Relaxed crystal structures

Cs3Cu8Se6 (C2/m), relaxed in r2SCAN+rVV10:
{"group": "C2/m", "cell": {"a": 18.94, "b": 3.996, "c": 10.39, "beta": 108.8}, "sites": [["Cs", "2b", 0, 0.5, 0], ["Cs", "4i", 0.3075, 0, 0.6884], ["Se", "4i", 0.8354, 0, 0.9795], ["Se", "4i", 0.0343, 0, 0.2968], ["Se", "4i", 0.351, 0, 0.3457], ["Cu", "4i", 0.303, 0, 0.0884], ["Cu", "4i", 0.8967, 0, 0.2158], ["Cu", "4i", 0.4831, 0, 0.3666], ["Cu", "4i", 0.0751, 0, 0.5362]]}

CsLa2CuSe4 (R3m), no spin, relaxed in r2SCAN+rVV10:
{"group": "R3m", "cell": {"a": 4.333, "c": 44.795}, "sites": [["Se", "3a", 0, 0, 0], ["La", "3a", 0, 0, 0.37], ["Se", "3a", 0, 0, 0.7424], ["Cu", "3a", 0, 0, 0.0906], ["Se", "3a", 0, 0, 0.1437], ["La", "3a", 0, 0, 0.5123], ["Se", "3a", 0, 0, 0.8839], ["Cs", "3a", 0, 0, 0.2726]]}

CsCu4Se4 (P21/m), relaxed in r2SCAN+rVV10:
{"group": "P2_1/m", "cell": {"a": 6.6, "b": 7.558, "c": 9.351, "beta": 103.65}, "sites": [["Cs", "2e", 0.689, 0.25, 0.4949], ["Se", "2e", 0.1119, 0.25, 0.809], ["Se", "2e", 0.0905, 0.75, 0.8114], ["Se", "4f", 0.6049, 0.0021, 0.8121], ["Cu", "2e", 0.8143, 0.25, 0.9201], ["Cu", "2e", 0.8005, 0.75, 0.9231], ["Cu", "4f", 0.3065, -0.0036, 0.9176]]}

Cs3Cu8Se8 (Cm), no spin, relaxed in r2SCAN+rVV10:
{"group": "Cm", "cell": {"a": 18.988, "b": 3.946, "c": 12.75, "beta": 104.43}, "sites": [["Cs", "2a", 0.415, 0, 0.877], ["Cs", "2a", 0.5968, 0, 0.1497], ["Cs", "2a", 0.2357, 0, 0.6013], ["Se", "2a", 0.0879, 0, 0.3769], ["Se", "2a", 0.9005, 0, 0.6376], ["Se", "2a", 0.9286, 0, 0.1158], ["Se", "2a", 0.0767, 0, 0.8994], ["Se", "2a", 0.7538, 0, 0.8596], ["Se", "2a", 0.2501, 0, 0.1369], ["Se", "2a", 0.5797, 0, 0.6309], ["Se", "2a", 0.4042, 0, 0.378], ["Cu", "2a", 0.2113, 0, 0.9401], ["Cu", "2a", 0.7937, 0, 0.0589], ["Cu", "2a", 0.623, 0, 0.8321], ["Cu", "2a", 0.3796, 0, 0.178], ["Cu", "2a", 0.0319, 0, 0.7022], ["Cu", "2a", 0.957, 0, 0.3155], ["Cu", "2a", 0.4472, 0, 0.5758], ["Cu", "2a", 0.5371, 0, 0.4323]]}

CsCu2Se2 (C2/m), relaxed in r2SCAN+rVV10:
{"group": "C2/m", "cell": {"a": 18.985, "b": 3.986, "c": 12.983, "beta": 105.88}, "sites": [["Cs", "4i", 0.4105, 0, 0.8729], ["Cs", "4i", 0.2248, 0, 0.6339], ["Se", "4i", 0.1127, 0, 0.3677], ["Se", "4i", 0.9296, 0, 0.1154], ["Se", "4i", 0.7506, 0, 0.8667], ["Se", "4i", 0.5689, 0, 0.6209], ["Cu", "4i", 0.2051, 0, 0.9375], ["Cu", "4i", 0.6177, 0, 0.8201], ["Cu", "4i", 0.0215, 0, 0.6878], ["Cu", "4i", 0.4347, 0, 0.5722]]}

Cs3Cu7Se6 (Cm), no spin, relaxed in r2SCAN+rVV10:
{"group": "Cm", "cell": {"a": 19.023, "b": 3.976, "c": 10.205, "beta": 106.5}, "sites": [["Cs", "2a", 0.5, 0, 0], ["Cs", "2a", 0.3178, 0, 0.6867], ["Cs", "2a", 0.6852, 0, 0.3139], ["Se", "2a", 0.8375, 0, 0.9864], ["Se", "2a", 0.1644, 0, 0.0217], ["Se", "2a", 0.0263, 0, 0.3094], ["Se", "2a", 0.9725, 0, 0.6857], ["Se", "2a", 0.3428, 0, 0.3395], ["Se", "2a", 0.6579, 0, 0.6549], ["Cu", "2a", 0.2997, 0, 0.0864], ["Cu", "2a", 0.7015, 0, 0.9128], ["Cu", "2a", 0.8819, 0, 0.2401], ["Cu", "2a", 0.1032, 0, 0.7909], ["Cu", "2a", 0.469, 0, 0.3539], ["Cu", "2a", 0.5262, 0, 0.6341], ["Cu", "2a", 0.0849, 0, 0.5462]]}
